Relaxed structures from a DFT study of the aqueous cleavage of the Si-N bond of SiF3-N(SiH3)2 (a cluster model of silicon nitride) by HF with acetic acid; 3 further explicit waters, its parts already together

They can include metastable forms and fragments. Learned potentials proposed many of the starting structures.

The reactants' complex (2 C, 4 F, 17 H, 1 N, 5 O and 3 Si atoms, singlet), relaxed in B3LYP-D4 in a continuum of water:
32
pbc="F F F"
F -0.315 -0.064 1.519
Si -1.324 1.135 1.251
F -0.864 2.357 2.156
F -2.675 0.609 1.933
N -1.629 1.534 -0.35
Si -2.775 0.579 -1.31
Si -0.959 2.929 -1.209
F 1.292 1.975 0.394
C -1.331 -3.295 -0.492
C -0.114 -2.419 -0.489
O 0.756 -2.73 0.453
O 0.041 -1.488 -1.278
O 2.506 0.77 2.546
O 2.966 -1.294 0.847
O 2.014 0.293 -1.097
H -4.075 1.285 -1.396
H -2.219 0.423 -2.672
H -2.96 -0.731 -0.655
H -2.06 3.399 -2.089
H 0.176 2.552 -2.076
H -0.595 4.001 -0.262
H 2.62 -0.248 -0.533
H -1.055 -4.344 -0.314
H -1.983 -2.973 0.337
H -1.878 -3.188 -1.436
H 1.558 -2.126 0.507
H 3.292 1.272 2.81
H 2.069 1.321 1.86
H 3.771 -1.803 1.027
H 2.886 -0.612 1.566
H 1.246 -0.331 -1.229
H 1.619 1.21 -0.318

The products' complex (2 C, 4 F, 17 H, 1 N, 5 O and 3 Si atoms, singlet), relaxed in B3LYP-D4 in a continuum of water:
32
pbc="F F F"
F -0.875 0.306 -2.388
Si 0.136 -0.97 -2.229
F -1.167 -1.927 -1.734
F 1.419 0.029 -2.773
N -0.806 -1.377 1.338
Si -2.102 -2.642 1.102
Si 0.229 -1.47 2.835
F 0.336 -1.91 -3.548
C -1.414 2.99 -0.597
C -1.074 1.848 0.314
O -1.919 1.192 0.925
O 0.2 1.552 0.489
O 2.003 2.233 -1.268
O 3.167 -0.029 -0.009
O 0.906 -1.308 -0.805
H -3.161 -2.05 0.271
H -1.445 -3.816 0.503
H -2.59 -2.944 2.465
H 1.408 -0.621 2.586
H 0.585 -2.894 2.99
H -0.605 -0.98 3.949
H 3.102 0.001 0.958
H -1.104 3.929 -0.11
H -2.493 3.015 -0.791
H -0.856 2.905 -1.54
H -1.248 -0.421 1.29
H 1.805 1.613 -2.001
H 2.153 3.103 -1.669
H 2.987 0.887 -0.301
H 1.753 -0.84 -0.587
H 0.825 1.986 -0.167
H -0.153 -1.391 0.501

An intermediate (2 C, 4 F, 17 H, 1 N, 5 O and 3 Si atoms, singlet), relaxed in B3LYP-D4 in a continuum of water:
32
pbc="F F F"
F -0.225 0.022 2.826
Si 0.663 1.305 2.28
F 0.783 2.572 3.305
F 2.039 0.611 2.98
N 1.357 1.313 0.696
Si 2.879 0.488 0.425
Si 0.547 2.154 -0.608
F -0.813 1.987 1.697
C 0.654 -1.001 -3.405
C -0.147 -1.286 -2.174
O 0.589 -1.597 -1.127
O -1.38 -1.231 -2.147
O -2.744 -1.417 0.03
O -3.178 0.923 0.91
O -0.591 -2.197 1.24
H 2.849 -0.921 0.879
H 4.023 1.177 1.074
H 3.137 0.487 -1.035
H -0.706 1.492 -1.039
H 0.254 3.566 -0.262
H 1.468 2.165 -1.771
H -0.431 -3.08 1.609
H 1.373 -0.195 -3.189
H 1.237 -1.896 -3.674
H -0.002 -0.713 -4.234
H 0.073 -1.802 -0.297
H -2.031 -1.806 0.63
H -2.938 -0.462 0.387
H -2.333 1.304 1.237
H -3.775 0.915 1.676
H -2.255 -1.327 -0.863
H -0.373 -1.55 1.941

An intermediate (2 C, 4 F, 17 H, 1 N, 5 O and 3 Si atoms, singlet), relaxed in B3LYP-D4 in a continuum of water:
32
pbc="F F F"
F -1.367 -2.789 -0.507
Si -0.122 -1.651 -0.474
F 0.544 -2.379 0.893
F 0.842 -2.533 -1.514
N -1.239 -0.547 0.747
Si -0.632 -0.52 2.453
Si -3.013 -0.883 0.621
F -0.845 -0.81 -1.769
C 3.19 -1.256 0.246
C 2.307 -0.107 -0.142
O 1.053 -0.288 -0.39
O 2.774 1.051 -0.213
O -1.051 2.43 0.419
O 1.052 2.673 -1.121
O 0.216 1.299 -3.117
H 0.794 -0.158 2.476
H -1.416 0.537 3.136
H -0.922 -1.816 3.091
H -3.31 -2.12 1.366
H -3.684 0.259 1.287
H -3.433 -0.942 -0.788
H -1.124 0.433 0.426
H 4.242 -0.95 0.218
H 2.924 -1.57 1.267
H 3.015 -2.115 -0.415
H -1.016 2.864 1.287
H -1.853 2.778 -0.005
H 0.72 2.189 -1.967
H 0.264 2.651 -0.489
H 1.776 2.037 -0.714
H -0.192 0.521 -2.676
H -0.495 1.711 -3.632

An intermediate (2 C, 4 F, 17 H, 1 N, 5 O and 3 Si atoms, singlet), relaxed in B3LYP-D4 in a continuum of water:
32
pbc="F F F"
F -1.961 1.304 -0.855
Si -0.746 2.212 -0.133
F -0.821 3.397 -1.31
F 0.594 2.923 0.593
N -0.607 0.769 1.271
Si 0.097 1.37 2.827
Si -2.088 -0.26 1.392
F -1.826 3.007 0.866
C -1.077 -3.22 -2.684
C -0.304 -2.181 -1.93
O -0.269 -0.997 -2.272
O 0.315 -2.643 -0.866
O 3.016 1.054 -0.53
O 1.633 -0.998 0.671
O 0.442 1.252 -1.171
H -0.186 0.338 3.853
H -0.544 2.633 3.226
H 1.556 1.497 2.669
H -2.182 -1.124 0.203
H -3.27 0.601 1.577
H -1.918 -1.115 2.59
H 0.825 -1.938 -0.349
H -1.938 -3.528 -2.068
H -1.435 -2.818 -3.639
H -0.453 -4.112 -2.848
H 0.135 0.119 0.937
H 3.639 0.921 -1.262
H 0.194 0.346 -1.534
H 2.072 -1.463 1.4
H 2.291 -0.367 0.301
H 1.414 1.262 -0.946
H 3.401 1.755 0.02

An intermediate (2 C, 4 F, 17 H, 1 N, 5 O and 3 Si atoms, singlet), relaxed in B3LYP-D4 in a continuum of water:
32
pbc="F F F"
F -3.051 -0.116 1.712
Si -1.443 -0.089 1.485
F -0.614 -1.484 1.432
F -1.155 0.085 3.104
N -1.788 -0.312 -0.427
Si -2.077 -2.031 -0.946
Si -3.027 0.835 -1.097
F -0.714 1.31 1.133
C 2.499 -2.199 1.844
C 2.365 -0.94 1.039
O 2.412 -0.924 -0.192
O 2.225 0.151 1.762
O 0.543 2.96 -1.369
O 0.585 0.278 -1.821
O 2.347 2.479 0.615
H -2.937 -2.671 0.067
H -2.776 -1.96 -2.249
H -0.77 -2.694 -1.091
H -4.337 0.161 -0.998
H -2.994 2.082 -0.312
H -2.66 1.073 -2.508
H 2.237 1.006 1.21
H 2.178 -3.065 1.252
H 3.565 -2.325 2.101
H 1.93 -2.131 2.78
H 1.315 -0.103 -1.276
H 0.53 2.02 -1.674
H 0.902 3.466 -2.113
H 0.65 -0.144 -2.691
H -0.885 -0.057 -0.904
H 3.231 2.64 0.251
H 1.716 2.702 -0.119

An intermediate (2 C, 4 F, 17 H, 1 N, 5 O and 3 Si atoms, singlet), relaxed in B3LYP-D4 in a continuum of water:
32
pbc="F F F"
F 1.129 2.734 0.873
Si 0.061 1.877 -0.132
F -1.075 3.126 -0.114
F 0.788 2.522 -1.513
N -1.141 0.852 -1.395
Si -2.82 1.524 -1.478
Si -0.412 0.548 -3.026
F 1.126 0.539 -0.182
C 0.582 -4.339 0.128
C 0.762 -2.919 0.566
O 0.729 -2.05 -0.428
O 0.925 -2.587 1.74
O 2.705 1.311 2.606
O 0.628 -0.224 2.802
O -0.75 1.083 1.207
H -2.781 2.805 -2.203
H -3.38 1.629 -0.12
H -3.61 0.545 -2.263
H -0.587 1.77 -3.834
H -1.202 -0.553 -3.624
H 0.994 0.134 -2.903
H 0.876 -1.113 -0.141
H -0.371 -4.433 -0.416
H 1.388 -4.607 -0.574
H 0.594 -5.012 0.992
H -1.233 -0.067 -0.939
H 2.925 1.822 3.4
H 2.263 1.944 1.999
H 1.501 0.299 2.818
H 0.8 -1.117 2.363
H -1.413 1.631 1.651
H 0 0.327 2.14
